Relaxed point defects in MoNb2CN2 (Pmm2)

Each is one defect in a periodic cell, named by the atoms that it adds and removes. Nearby atoms may have rearranged, and its site needn't be the most stable one. Unless it was free, the lattice is the bulk crystal's, which may come from another functional.

Cu in place of one Nb atom (C18CuMo18N36Nb35), relaxed in r2SCAN:
108
Lattice="0 8.8101 0 8.5632 -2.9367 0 2.8544 2.9367 -15.3061" pbc="T T T"
C 7.137 1.468 -14.498
C 9.991 1.469 -14.497
C 4.281 4.406 -14.498
C 7.135 4.406 -14.498
C 9.991 4.405 -14.496
C 4.282 7.342 -14.497
C 7.136 7.342 -14.498
C 9.991 7.341 -14.496
C 4.281 10.278 -14.496
Mo 5.709 1.467 -12.82
Mo 8.564 1.469 -12.823
Mo 2.854 4.405 -12.818
Mo 5.708 4.405 -12.824
Mo 8.563 4.406 -12.819
Mo 2.854 7.343 -12.817
Mo 5.709 7.343 -12.82
Mo 8.563 7.34 -12.819
Mo 2.855 10.277 -12.817
C 9.996 -0.006 -11.98
C 4.278 2.931 -11.981
C 7.136 2.937 -11.983
C 9.995 2.943 -11.98
C 4.276 5.88 -11.98
C 7.138 5.872 -11.98
C 9.989 5.873 -11.977
C 4.283 8.81 -11.978
C 7.134 8.812 -11.98
Nb 8.566 0.002 -10.255
Nb 5.71 2.938 -10.255
Nb 8.562 2.935 -10.254
Nb 2.856 2.96 -10.255
Nb 2.853 5.85 -10.254
Nb 5.706 5.871 -10.255
Nb 8.559 5.873 -10.246
Nb 2.854 8.81 -10.244
Nb 5.713 8.811 -10.246
N 9.948 1.468 -9.476
N 4.324 4.404 -9.476
N 4.276 1.475 -9.367
N 7.161 1.469 -9.362
N 7.11 4.405 -9.362
N 9.995 4.398 -9.366
N 4.269 7.334 -9.369
N 7.136 7.342 -9.371
N 10.003 7.349 -9.369
Nb 2.86 1.482 -7.652
Nb 5.729 1.464 -7.661
Nb 8.651 1.471 -7.67
Cu 2.854 4.405 -7.686
Nb 5.621 4.403 -7.67
Nb 8.543 4.409 -7.661
Nb 2.849 7.328 -7.652
Nb 5.708 7.346 -7.662
Nb 8.564 7.337 -7.662
N 7.157 0.009 -6.81
N 1.389 2.858 -6.76
N 4.332 2.851 -6.76
N 7.136 2.937 -6.813
N 7.115 5.865 -6.81
N 1.376 5.959 -6.76
N 4.32 5.952 -6.76
N 1.44 8.809 -6.819
N 4.269 8.812 -6.819
Nb 5.711 0.001 -5.098
Nb 8.567 -0.01 -5.104
Nb 2.857 2.937 -5.134
Nb 5.71 2.925 -5.104
Nb 8.562 2.949 -5.104
Nb 2.852 5.874 -5.134
Nb 5.705 5.883 -5.105
Nb 8.561 5.872 -5.098
Nb 2.854 8.81 -5.108
N 1.436 1.472 -4.23
N 4.274 1.472 -4.229
N 7.134 1.469 -4.235
N 1.433 4.405 -4.248
N 4.276 4.405 -4.248
N 7.138 4.405 -4.235
N 1.435 7.338 -4.229
N 4.273 7.338 -4.23
N 7.136 7.342 -4.234
Nb 8.564 -1.468 -2.534
Nb 2.855 1.469 -2.537
Nb 5.709 1.468 -2.534
Nb 8.563 1.468 -2.535
Nb 2.854 4.405 -2.548
Nb 5.709 4.405 -2.535
Nb 8.563 4.405 -2.534
Nb 2.854 7.341 -2.537
Nb 5.708 7.342 -2.534
N 1.429 0 -1.694
N 4.28 0 -1.694
N 7.137 0 -1.695
N 1.428 2.938 -1.699
N 4.281 2.938 -1.699
N 7.136 2.937 -1.695
N 1.428 5.872 -1.698
N 4.281 5.872 -1.698
N 7.135 5.873 -1.695
Mo 2.854 0 -0.012
Mo 5.709 0 -0.011
Mo 8.563 0.001 -0.013
Mo 2.854 2.937 -0.014
Mo 5.709 2.937 -0.013
Mo 8.563 2.936 -0.013
Mo 2.854 5.873 -0.015
Mo 5.709 5.873 -0.013
Mo 8.563 5.873 -0.011

Cu in place of one Mo atom (C18CuMo17N36Nb36), relaxed in r2SCAN:
108
Lattice="0 8.8101 0 8.5632 -2.9367 0 2.8544 2.9367 -15.3061" pbc="T T T"
Mo 2.854 5.869 -15.303
Mo 2.859 8.817 -15.303
Cu 2.856 2.938 -15.119
C 7.139 1.469 -14.507
C 9.941 1.554 -14.464
C 7.122 4.4 -14.498
C 10 4.404 -14.495
C 4.329 4.486 -14.462
C 4.276 7.345 -14.495
C 7.155 7.349 -14.497
C 9.948 7.263 -14.463
C 4.335 10.195 -14.463
Mo 5.713 1.462 -12.823
Mo 8.564 1.477 -12.823
Mo 2.856 4.415 -12.823
Mo 5.71 4.411 -12.82
Mo 8.564 4.405 -12.818
Mo 2.857 7.343 -12.81
Mo 5.713 7.345 -12.818
Mo 8.567 7.338 -12.82
Mo 2.858 10.272 -12.823
C 9.996 0.002 -11.982
C 4.281 2.938 -11.981
C 7.149 2.937 -11.987
C 10 2.935 -11.973
C 4.277 5.872 -11.973
C 7.138 5.875 -11.985
C 9.999 5.878 -11.973
C 4.276 8.815 -11.973
C 7.127 8.812 -11.987
Nb 8.564 0.002 -10.253
Nb 2.857 2.938 -10.255
Nb 5.713 2.938 -10.253
Nb 8.565 2.938 -10.253
Nb 2.856 5.874 -10.254
Nb 5.711 5.875 -10.252
Nb 8.566 5.875 -10.252
Nb 2.857 8.813 -10.254
Nb 5.711 8.812 -10.253
N 4.286 1.471 -9.377
N 7.138 1.47 -9.376
N 9.991 1.469 -9.377
N 4.287 4.406 -9.377
N 7.139 4.406 -9.376
N 9.993 4.407 -9.374
N 4.283 7.343 -9.374
N 7.139 7.344 -9.376
N 9.989 7.344 -9.378
Nb 2.856 1.471 -7.673
Nb 5.712 1.47 -7.673
Nb 8.565 1.469 -7.67
Nb 2.856 4.406 -7.673
Nb 5.712 4.406 -7.672
Nb 8.566 4.406 -7.668
Nb 2.856 7.343 -7.671
Nb 5.711 7.343 -7.671
Nb 8.565 7.343 -7.67
N 7.14 0.002 -6.806
N 1.428 2.939 -6.806
N 4.283 2.938 -6.807
N 7.14 2.938 -6.806
N 1.428 5.874 -6.807
N 4.284 5.875 -6.809
N 7.141 5.875 -6.807
N 1.427 8.811 -6.807
N 4.284 8.812 -6.809
Nb 5.712 0.003 -5.107
Nb 8.565 -0.001 -5.097
Nb 2.856 2.939 -5.106
Nb 5.712 2.937 -5.106
Nb 8.566 2.94 -5.097
Nb 2.856 5.873 -5.107
Nb 5.712 5.875 -5.11
Nb 8.566 5.875 -5.096
Nb 2.856 8.811 -5.11
N 1.421 1.475 -4.236
N 4.286 1.47 -4.242
N 7.14 1.469 -4.237
N 1.428 4.406 -4.237
N 4.282 4.406 -4.242
N 7.147 4.401 -4.237
N 1.422 7.338 -4.237
N 4.284 7.343 -4.245
N 7.146 7.348 -4.237
Nb 5.709 4.411 -2.55
Nb 2.861 7.348 -2.55
Nb 5.706 7.337 -2.55
Nb 8.565 -1.494 -2.501
Nb 2.859 1.464 -2.55
Nb 5.709 1.47 -2.539
Nb 8.566 1.469 -2.53
Nb 2.859 4.406 -2.539
Nb 8.567 4.432 -2.502
N 1.508 0.002 -1.797
N 7.06 5.873 -1.797
N 4.273 0.001 -1.702
N 7.14 -0.002 -1.693
N 1.424 2.935 -1.695
N 4.284 2.938 -1.702
N 7.144 2.941 -1.695
N 1.428 5.877 -1.694
N 4.295 5.875 -1.702
Mo 2.794 0.001 -0.028
Mo 5.697 0.005 -0.005
Mo 2.86 2.942 -0.007
Mo 5.708 2.933 -0.007
Mo 2.871 5.87 -0.005
Mo 5.773 5.875 -0.028

Cu in place of one C atom (C17CuMo18N36Nb36), relaxed in r2SCAN:
108
Lattice="0 8.8101 0 8.5632 -2.9367 0 2.8544 2.9367 -15.3061" pbc="T T T"
Cu 4.282 4.405 -14.581
C 7.157 1.442 -14.487
C 9.979 1.468 -14.497
C 7.147 4.406 -14.497
C 9.97 4.431 -14.487
C 9.966 7.316 -14.487
C 4.282 7.353 -14.505
C 7.16 7.368 -14.487
C 4.281 10.267 -14.505
Mo 5.703 1.468 -12.819
Mo 8.555 1.465 -12.815
Mo 2.781 4.405 -12.761
Mo 5.782 4.404 -12.762
Mo 8.572 4.408 -12.816
Mo 2.86 7.341 -12.819
Mo 5.708 7.341 -12.819
Mo 8.563 7.342 -12.806
Mo 2.855 10.278 -12.819
C 9.976 -0.007 -11.964
C 4.281 2.95 -11.98
C 7.148 2.931 -11.963
C 9.978 2.942 -11.962
C 4.282 5.859 -11.98
C 7.151 5.879 -11.964
C 9.996 5.874 -11.975
C 4.282 8.81 -11.981
C 7.131 8.809 -11.975
Nb 8.559 -0.002 -10.243
Nb 2.855 2.933 -10.242
Nb 5.707 2.933 -10.242
Nb 8.563 2.937 -10.239
Nb 2.856 5.877 -10.241
Nb 5.708 5.877 -10.242
Nb 8.567 5.875 -10.243
Nb 2.856 8.81 -10.248
Nb 5.707 8.81 -10.248
N 4.281 1.467 -9.375
N 7.134 1.466 -9.369
N 9.989 1.468 -9.367
N 4.281 4.405 -9.369
N 7.137 4.405 -9.367
N 9.993 4.407 -9.369
N 4.282 7.343 -9.375
N 7.136 7.343 -9.37
N 9.991 7.34 -9.369
Nb 2.854 1.468 -7.666
Nb 5.708 1.468 -7.667
Nb 8.563 1.467 -7.666
Nb 2.854 4.404 -7.665
Nb 5.709 4.405 -7.667
Nb 8.564 4.406 -7.666
Nb 2.855 7.343 -7.667
Nb 5.709 7.343 -7.667
Nb 8.563 7.342 -7.665
N 7.137 0 -6.803
N 1.427 2.936 -6.802
N 4.281 2.936 -6.805
N 7.136 2.937 -6.806
N 1.427 5.874 -6.805
N 4.282 5.874 -6.807
N 7.137 5.874 -6.805
N 1.427 8.811 -6.802
N 4.281 8.811 -6.804
Nb 5.709 0 -5.105
Nb 8.564 -0.002 -5.101
Nb 2.854 2.934 -5.101
Nb 5.707 2.936 -5.107
Nb 8.563 2.937 -5.107
Nb 2.855 5.874 -5.107
Nb 5.71 5.874 -5.107
Nb 8.564 5.876 -5.101
Nb 2.854 8.812 -5.101
N 1.427 1.468 -4.227
N 4.277 1.468 -4.238
N 7.135 1.469 -4.246
N 1.427 4.405 -4.245
N 4.282 4.406 -4.247
N 7.136 4.404 -4.247
N 1.427 7.342 -4.245
N 4.283 7.341 -4.246
N 7.14 7.342 -4.238
Nb 8.564 -1.469 -2.517
Nb 2.854 1.469 -2.518
Nb 5.709 1.47 -2.545
Nb 8.563 1.474 -2.548
Nb 2.855 4.41 -2.548
Nb 5.709 4.405 -2.547
Nb 8.563 4.4 -2.548
Nb 2.855 7.337 -2.548
Nb 5.708 7.34 -2.545
N 1.427 -0.027 -1.693
N 4.303 -0.008 -1.719
N 7.115 0.008 -1.719
N 4.306 2.945 -1.72
N 7.132 2.937 -1.707
N 1.428 2.964 -1.693
N 1.427 5.874 -1.711
N 4.285 5.873 -1.707
N 7.112 5.865 -1.72
Mo 2.93 -0.103 -0.04
Mo 5.709 0 -0.012
Mo 8.488 0.103 -0.04
Mo 5.715 2.936 -0.013
Mo 2.933 3.04 -0.042
Mo 8.484 5.77 -0.041
Mo 0.003 5.874 -0.013
Mo 2.851 5.873 -0.013
Mo 5.703 5.874 -0.013

Cu in place of one N atom (C18CuMo18N35Nb36), relaxed in r2SCAN:
108
Lattice="0 8.8101 0 8.5632 -2.9367 0 2.8544 2.9367 -15.3061" pbc="T T T"
Mo 11.405 2.923 -15.304
Mo 5.616 5.84 -15.165
Mo 8.661 5.841 -15.166
C 7.138 1.453 -14.495
C 9.977 1.455 -14.489
C 4.24 4.365 -14.46
C 7.137 4.398 -14.453
C 10.03 4.365 -14.457
C 7.14 7.31 -14.477
C 4.25 7.355 -14.465
C 10.033 7.355 -14.468
C 4.301 10.269 -14.49
Mo 5.715 1.458 -12.813
Mo 8.561 1.457 -12.812
Mo 2.847 4.39 -12.804
Mo 5.708 4.383 -12.786
Mo 8.567 4.382 -12.785
Mo 2.859 7.333 -12.799
Mo 5.712 7.341 -12.797
Mo 8.569 7.341 -12.798
Mo 2.864 10.274 -12.807
C 9.993 -0.007 -11.971
C 4.282 2.923 -11.969
C 7.138 2.922 -11.971
C 9.992 2.92 -11.968
C 4.28 5.862 -11.965
C 7.138 5.866 -11.965
C 9.998 5.868 -11.966
C 4.287 8.807 -11.971
C 7.139 8.804 -11.976
Nb 5.712 8.81 -10.25
Nb 8.566 -0.001 -10.25
Nb 2.857 2.934 -10.248
Nb 5.711 2.931 -10.247
Nb 8.565 2.931 -10.247
Nb 2.857 5.87 -10.248
Nb 5.711 5.871 -10.247
Nb 8.566 5.872 -10.247
Nb 2.857 8.81 -10.249
N 4.284 1.468 -9.376
N 7.138 1.466 -9.377
N 9.992 1.466 -9.377
N 4.283 4.403 -9.377
N 7.138 4.402 -9.379
N 9.994 4.404 -9.378
N 4.283 7.342 -9.379
N 7.139 7.343 -9.38
N 9.994 7.342 -9.378
Nb 2.856 1.474 -7.678
Nb 5.711 1.474 -7.678
Nb 8.565 1.472 -7.678
Nb 2.856 4.408 -7.681
Nb 5.712 4.409 -7.681
Nb 8.565 4.41 -7.68
Nb 2.856 7.349 -7.682
Nb 5.712 7.349 -7.682
Nb 8.566 7.347 -7.679
N 7.138 0.006 -6.819
N 1.428 2.941 -6.819
N 4.284 2.943 -6.821
N 7.139 2.941 -6.82
N 1.429 5.881 -6.823
N 4.284 5.884 -6.823
N 7.14 5.881 -6.823
N 1.43 8.816 -6.819
N 4.284 8.817 -6.817
Nb 5.709 0.008 -5.122
Nb 8.561 0.006 -5.12
Nb 2.858 2.947 -5.122
Nb 5.708 2.948 -5.122
Nb 8.567 2.947 -5.123
Nb 2.857 5.896 -5.135
Nb 5.712 5.895 -5.135
Nb 8.568 5.883 -5.119
Nb 2.858 8.819 -5.123
N 1.414 1.473 -4.261
N 4.283 1.469 -4.259
N 7.149 1.474 -4.264
N 1.406 4.419 -4.281
N 4.285 4.442 -4.284
N 7.164 4.421 -4.28
N 1.43 7.354 -4.252
N 7.138 7.352 -4.251
N 4.284 7.359 -4.249
Nb 2.806 1.461 -2.576
Nb 5.757 1.461 -2.576
Nb 2.796 4.462 -2.629
Nb 5.776 4.462 -2.627
Nb 8.556 -1.458 -2.535
Nb 8.562 1.475 -2.537
Nb 8.578 4.408 -2.539
Nb 2.863 7.354 -2.537
Nb 5.705 7.353 -2.536
N 1.419 0 -1.691
N 4.283 0.02 -1.704
N 7.142 -0.003 -1.69
N 1.386 2.938 -1.694
N 7.18 2.941 -1.694
N 1.419 5.887 -1.69
N 4.285 5.871 -1.724
N 7.156 5.885 -1.689
Cu 4.283 3.036 -1.541
Mo 2.858 -0.002 -0.002
Mo 5.705 -0.002 0
Mo 0.02 5.873 0.001
Mo 2.862 5.851 -0.012
Mo 5.712 5.851 -0.012
Mo 0.001 8.803 -0.002
